Relaxed point defects in B (Pnnm)

Each is one defect in a periodic cell, named by the atoms that it adds and removes. Nearby atoms may have rearranged, and its site needn't be the most stable one. Unless it was free, the lattice is the bulk crystal's, which may come from another functional.

Ni in place of one B atom (B111Ni, charge +1), loosely relaxed in HSE06:
112
Lattice="10.0631 0 0 5.0315 -5.5995 -6.9355 5.0315 5.5995 -6.9355" pbc="T T T"
B 11.798 -0.527 -11.834
B 16.844 -0.524 -11.839
B 13.342 0.522 -11.84
B 18.39 0.521 -11.827
B 8.363 -1.228 -11.267
B 13.377 -1.223 -11.266
B 11.762 1.214 -11.265
B 16.812 1.225 -11.273
B 9.205 -2.697 -10.422
B 14.233 -2.689 -10.42
B 11.83 -1.528 -10.395
B 16.872 -1.539 -10.402
B 9.236 0.031 -10.382
B 10.888 -0.049 -10.386
B 14.265 0.039 -10.403
B 15.918 -0.038 -10.413
B 8.287 1.521 -10.369
B 13.32 1.516 -10.399
B 10.913 2.679 -10.417
B 15.951 2.681 -10.418
B 8.352 -1.237 -9.539
B 13.382 -1.236 -9.532
B 11.776 1.222 -9.527
B 16.793 1.22 -9.541
B 6.742 -0.544 -8.972
B 11.81 -0.53 -8.956
B 13.356 0.511 -8.963
B 8.294 0.503 -8.903
B 10.827 -3.329 -8.373
B 15.83 -3.341 -8.384
B 9.292 -2.285 -8.381
B 14.29 -2.32 -8.383
B 10.856 2.296 -8.38
B 15.872 2.276 -8.384
B 14.337 3.316 -8.377
B 9.313 3.358 -8.382
B 5.762 -1.636 -7.893
B 14.274 -4.056 -7.809
B 9.239 -4.021 -7.808
B 10.885 -1.597 -7.812
B 14.305 1.549 -7.809
B 9.279 1.656 -7.838
B 5.847 4.017 -7.814
B 10.893 4.033 -7.811
B 8.4 -5.475 -6.941
B 13.451 -5.489 -6.941
B 5.775 -4.331 -6.935
B 10.794 -4.331 -6.936
B 11.741 -2.863 -6.935
B 6.683 -2.809 -6.934
B 13.392 -2.784 -6.936
B 8.357 -2.74 -6.935
B 9.358 -1.299 -6.934
B 14.346 -1.308 -6.935
Ni 6.898 -0.304 -6.939
B 11.735 -0.119 -6.929
B 13.43 0.089 -6.942
B 8.785 0.255 -6.939
B 5.786 1.299 -6.936
B 10.81 1.273 -6.936
B 6.732 2.745 -6.936
B 11.767 2.761 -6.935
B 13.43 2.822 -6.935
B 8.39 2.884 -6.936
B 9.334 4.345 -6.935
B 14.364 4.302 -6.935
B 6.697 5.485 -6.93
B 11.724 5.48 -6.927
B 14.272 -4.057 -6.059
B 9.238 -4.021 -6.06
B 10.884 -1.598 -6.06
B 14.304 1.548 -6.06
B 5.846 4.016 -6.058
B 10.891 4.032 -6.062
B 5.761 -1.637 -5.981
B 9.278 1.655 -6.03
B 5.768 -3.344 -5.486
B 10.829 -3.333 -5.496
B 4.227 -2.324 -5.488
B 9.294 -2.29 -5.488
B 5.811 2.271 -5.488
B 10.856 2.292 -5.49
B 4.276 3.312 -5.494
B 9.313 3.354 -5.49
B 8.294 0.507 -4.968
B 6.743 -0.538 -4.898
B 11.811 -0.529 -4.912
B 13.357 0.512 -4.909
B 3.317 -1.237 -4.335
B 8.35 -1.236 -4.328
B 6.728 1.222 -4.332
B 11.774 1.221 -4.347
B 4.17 -2.69 -3.462
B 9.205 -2.696 -3.468
B 6.808 -1.538 -3.471
B 11.83 -1.528 -3.473
B 4.202 0.039 -3.469
B 5.854 -0.037 -3.458
B 9.235 0.031 -3.489
B 10.888 -0.05 -3.483
B 3.256 1.516 -3.473
B 8.286 1.522 -3.501
B 5.889 2.682 -3.431
B 10.914 2.678 -3.444
B 3.316 -1.223 -2.601
B 8.363 -1.229 -2.6
B 6.749 1.224 -2.601
B 11.763 1.214 -2.609
B 1.733 -0.529 -2.035
B 6.778 -0.528 -2.031
B 3.277 0.52 -2.031
B 8.325 0.518 -2.044

Ni in place of one B atom (B111Ni, atomic moments summing to 0.8 μB), loosely relaxed in HSE06:
112
Lattice="10.0631 0 0 5.0315 -5.5995 -6.9355 5.0315 5.5995 -6.9355" pbc="T T T"
B 11.798 -0.518 -11.835
B 16.847 -0.514 -11.85
B 13.34 0.532 -11.84
B 18.381 0.522 -11.832
B 8.361 -1.218 -11.271
B 13.378 -1.217 -11.269
B 11.76 1.223 -11.265
B 16.804 1.232 -11.275
B 9.203 -2.684 -10.422
B 14.231 -2.689 -10.424
B 11.828 -1.519 -10.398
B 16.863 -1.525 -10.418
B 9.228 0.046 -10.381
B 10.884 -0.041 -10.388
B 14.264 0.044 -10.406
B 15.918 -0.039 -10.42
B 8.286 1.52 -10.379
B 13.321 1.523 -10.397
B 10.911 2.689 -10.404
B 15.949 2.689 -10.429
B 8.341 -1.23 -9.54
B 13.38 -1.232 -9.535
B 11.777 1.228 -9.528
B 16.787 1.231 -9.546
B 6.721 -0.555 -8.985
B 11.808 -0.523 -8.959
B 13.358 0.516 -8.963
B 8.29 0.52 -8.915
B 10.818 -3.313 -8.376
B 15.823 -3.343 -8.385
B 9.284 -2.267 -8.383
B 14.285 -2.319 -8.382
B 10.859 2.303 -8.376
B 15.878 2.285 -8.39
B 14.345 3.323 -8.381
B 9.309 3.355 -8.382
B 5.757 -1.644 -7.89
B 14.265 -4.055 -7.81
B 9.23 -4.008 -7.808
B 10.874 -1.577 -7.811
B 14.319 1.552 -7.807
B 9.29 1.653 -7.831
B 5.849 4.026 -7.814
B 10.892 4.04 -7.81
B 8.404 -5.47 -6.943
B 13.437 -5.487 -6.943
B 5.766 -4.334 -6.937
B 10.79 -4.316 -6.937
B 6.677 -2.821 -6.937
B 11.733 -2.847 -6.936
B 13.383 -2.784 -6.937
B 8.349 -2.723 -6.938
B 9.336 -1.266 -6.937
B 14.344 -1.308 -6.937
Ni 6.868 -0.322 -6.936
B 11.737 -0.106 -6.931
B 13.437 0.096 -6.944
B 8.695 0.273 -6.941
B 5.818 1.305 -6.936
B 10.822 1.291 -6.938
B 6.741 2.754 -6.937
B 11.776 2.773 -6.937
B 13.437 2.83 -6.938
B 8.396 2.882 -6.937
B 9.336 4.347 -6.937
B 14.361 4.31 -6.938
B 6.698 5.488 -6.931
B 11.722 5.496 -6.934
B 14.264 -4.055 -6.063
B 9.23 -4.008 -6.064
B 10.873 -1.578 -6.066
B 14.317 1.552 -6.064
B 5.847 4.027 -6.063
B 10.892 4.039 -6.066
B 5.756 -1.644 -5.986
B 9.288 1.653 -6.042
B 5.761 -3.346 -5.489
B 10.818 -3.315 -5.497
B 4.223 -2.323 -5.492
B 9.284 -2.269 -5.492
B 5.814 2.284 -5.484
B 10.861 2.299 -5.498
B 4.281 3.322 -5.495
B 9.311 3.351 -5.493
B 8.29 0.523 -4.961
B 6.722 -0.552 -4.889
B 11.811 -0.519 -4.916
B 13.361 0.52 -4.911
B 3.317 -1.231 -4.337
B 8.34 -1.231 -4.332
B 6.723 1.23 -4.331
B 11.776 1.229 -4.349
B 4.168 -2.689 -3.463
B 9.203 -2.684 -3.456
B 6.8 -1.525 -3.457
B 11.828 -1.519 -3.478
B 4.201 0.045 -3.468
B 5.855 -0.039 -3.454
B 9.228 0.046 -3.495
B 10.884 -0.041 -3.487
B 3.258 1.523 -3.475
B 8.286 1.52 -3.497
B 10.911 2.689 -3.457
B 5.886 2.688 -3.44
B 3.316 -1.218 -2.603
B 8.362 -1.218 -2.602
B 6.742 1.232 -2.602
B 11.761 1.222 -2.612
B 1.733 -0.522 -2.04
B 6.783 -0.516 -2.025
B 3.275 0.528 -2.033
B 8.318 0.52 -2.044

Ni in place of one B atom (B111Ni, charge -1), loosely relaxed in HSE06:
112
Lattice="10.0631 0 0 5.0315 -5.5995 -6.9355 5.0315 5.5995 -6.9355" pbc="T T T"
B 11.797 -0.519 -11.832
B 16.854 -0.508 -11.845
B 13.34 0.536 -11.838
B 18.375 0.52 -11.825
B 8.363 -1.216 -11.262
B 13.378 -1.216 -11.27
B 11.759 1.225 -11.264
B 16.801 1.234 -11.266
B 9.208 -2.681 -10.427
B 14.232 -2.692 -10.426
B 11.823 -1.52 -10.397
B 16.858 -1.517 -10.412
B 10.883 -0.039 -10.385
B 14.265 0.043 -10.406
B 15.921 -0.044 -10.41
B 9.223 0.054 -10.369
B 8.289 1.516 -10.369
B 13.325 1.524 -10.394
B 10.909 2.692 -10.4
B 15.945 2.688 -10.439
B 8.345 -1.241 -9.536
B 13.377 -1.235 -9.537
B 11.779 1.23 -9.528
B 16.782 1.245 -9.544
B 6.715 -0.561 -8.975
B 11.806 -0.525 -8.959
B 13.358 0.514 -8.963
B 8.29 0.527 -8.902
B 10.808 -3.308 -8.379
B 15.822 -3.338 -8.383
B 9.282 -2.261 -8.389
B 14.278 -2.324 -8.379
B 10.867 2.308 -8.372
B 15.878 2.27 -8.396
B 14.356 3.316 -8.386
B 9.31 3.356 -8.38
B 5.743 -1.638 -7.875
B 14.265 -4.06 -7.813
B 9.222 -4.006 -7.804
B 10.873 -1.571 -7.806
B 14.322 1.539 -7.801
B 9.308 1.656 -7.821
B 5.861 4.016 -7.811
B 10.897 4.045 -7.811
B 8.401 -5.467 -6.944
B 13.438 -5.493 -6.944
B 5.769 -4.333 -6.937
B 10.791 -4.311 -6.936
B 6.67 -2.815 -6.937
B 11.727 -2.849 -6.935
B 13.373 -2.798 -6.937
B 8.341 -2.71 -6.94
B 9.325 -1.256 -6.94
B 14.329 -1.32 -6.937
Ni 6.886 -0.317 -6.935
B 11.736 -0.105 -6.93
B 13.438 0.094 -6.945
B 8.684 0.276 -6.944
B 5.83 1.281 -6.933
B 10.837 1.303 -6.938
B 6.747 2.727 -6.934
B 11.789 2.784 -6.938
B 13.443 2.829 -6.939
B 8.401 2.88 -6.937
B 14.365 4.303 -6.939
B 9.339 4.35 -6.937
B 6.693 5.481 -6.93
B 11.727 5.503 -6.935
B 14.263 -4.061 -6.06
B 9.22 -4.005 -6.068
B 10.871 -1.57 -6.073
B 14.319 1.541 -6.068
B 9.305 1.654 -6.051
B 5.858 4.017 -6.066
B 10.897 4.044 -6.065
B 5.741 -1.639 -6.001
B 5.76 -3.342 -5.49
B 10.805 -3.31 -5.494
B 4.216 -2.329 -5.496
B 9.278 -2.26 -5.487
B 5.811 2.273 -5.476
B 10.869 2.304 -5.503
B 4.29 3.317 -5.49
B 9.312 3.351 -5.495
B 8.288 0.53 -4.976
B 6.715 -0.559 -4.896
B 11.81 -0.52 -4.917
B 13.361 0.52 -4.91
B 3.314 -1.233 -4.335
B 8.345 -1.243 -4.337
B 6.718 1.243 -4.331
B 11.778 1.231 -4.349
B 4.168 -2.692 -3.462
B 6.796 -1.518 -3.46
B 11.824 -1.52 -3.481
B 4.202 0.044 -3.468
B 5.858 -0.044 -3.461
B 10.882 -0.04 -3.49
B 9.223 0.055 -3.51
B 3.262 1.525 -3.477
B 8.29 1.516 -3.508
B 10.909 2.693 -3.459
B 9.208 -2.683 -3.442
B 5.883 2.686 -3.437
B 3.315 -1.217 -2.602
B 8.367 -1.216 -2.611
B 6.74 1.234 -2.61
B 11.759 1.223 -2.614
B 8.313 0.518 -2.05
B 1.731 -0.524 -2.043
B 6.792 -0.511 -2.028
B 3.274 0.531 -2.036

Ni in place of one B atom (B111Ni, charge -2, atomic moments summing to 0.8 μB), loosely relaxed in HSE06:
112
Lattice="10.0631 0 0 5.0315 -5.5995 -6.9355 5.0315 5.5995 -6.9355" pbc="T T T"
B 11.8 -0.518 -11.838
B 16.851 -0.507 -11.847
B 13.342 0.539 -11.839
B 18.375 0.522 -11.826
B 8.363 -1.217 -11.266
B 13.38 -1.213 -11.272
B 11.757 1.228 -11.271
B 16.799 1.235 -11.265
B 9.213 -2.68 -10.437
B 14.232 -2.696 -10.427
B 11.824 -1.517 -10.404
B 16.864 -1.515 -10.412
B 10.883 -0.039 -10.39
B 14.265 0.047 -10.405
B 15.923 -0.044 -10.407
B 9.221 0.052 -10.369
B 8.286 1.512 -10.366
B 13.325 1.526 -10.394
B 10.91 2.698 -10.394
B 15.944 2.69 -10.439
B 8.348 -1.251 -9.542
B 13.379 -1.232 -9.538
B 11.778 1.23 -9.533
B 16.778 1.246 -9.538
B 6.722 -0.568 -8.971
B 11.807 -0.525 -8.964
B 13.357 0.52 -8.961
B 8.28 0.517 -8.898
B 10.806 -3.304 -8.387
B 15.827 -3.344 -8.384
B 9.292 -2.259 -8.396
B 14.292 -2.314 -8.38
B 10.858 2.311 -8.375
B 15.871 2.279 -8.387
B 14.35 3.326 -8.385
B 9.305 3.357 -8.383
B 5.759 -1.636 -7.881
B 14.263 -4.056 -7.812
B 9.227 -4.009 -7.805
B 10.886 -1.561 -7.803
B 9.305 1.648 -7.82
B 14.304 1.569 -7.8
B 5.856 4.033 -7.812
B 10.885 4.055 -7.812
B 8.672 0.256 -6.951
B 8.402 -5.462 -6.942
B 13.441 -5.489 -6.943
B 5.762 -4.331 -6.941
B 10.804 -4.302 -6.94
B 6.682 -2.812 -6.941
B 11.737 -2.848 -6.939
B 13.377 -2.786 -6.939
B 8.347 -2.703 -6.944
B 9.326 -1.256 -6.945
B 14.341 -1.308 -6.939
Ni 6.854 -0.297 -6.938
B 11.733 -0.1 -6.933
B 13.441 0.104 -6.946
B 5.8 1.305 -6.938
B 10.838 1.31 -6.942
B 6.736 2.752 -6.938
B 11.78 2.797 -6.942
B 8.393 2.873 -6.94
B 13.425 2.851 -6.943
B 9.328 4.348 -6.938
B 14.358 4.315 -6.941
B 6.693 5.492 -6.931
B 11.733 5.506 -6.938
B 14.263 -4.056 -6.067
B 9.226 -4.007 -6.075
B 10.883 -1.561 -6.085
B 9.303 1.645 -6.059
B 14.302 1.569 -6.077
B 5.854 4.033 -6.073
B 10.885 4.054 -6.069
B 5.759 -1.637 -6
B 5.767 -3.348 -5.497
B 10.805 -3.304 -5.494
B 4.232 -2.319 -5.499
B 9.288 -2.257 -5.488
B 5.804 2.281 -5.491
B 10.861 2.306 -5.507
B 4.285 3.325 -5.497
B 9.308 3.351 -5.498
B 8.28 0.521 -4.986
B 6.721 -0.568 -4.906
B 11.812 -0.518 -4.92
B 13.36 0.525 -4.919
B 11.778 1.233 -4.352
B 8.346 -1.253 -4.34
B 3.318 -1.23 -4.341
B 6.717 1.243 -4.343
B 4.169 -2.696 -3.466
B 6.801 -1.516 -3.463
B 11.825 -1.517 -3.484
B 4.202 0.047 -3.475
B 5.861 -0.043 -3.47
B 10.883 -0.039 -3.493
B 9.222 0.052 -3.516
B 3.263 1.526 -3.484
B 8.288 1.511 -3.516
B 5.882 2.686 -3.454
B 10.909 2.699 -3.46
B 9.214 -2.682 -3.438
B 3.316 -1.213 -2.606
B 8.366 -1.216 -2.615
B 6.74 1.237 -2.617
B 11.758 1.225 -2.613
B 8.313 0.52 -2.055
B 1.733 -0.523 -2.045
B 6.79 -0.508 -2.032
B 3.277 0.535 -2.042
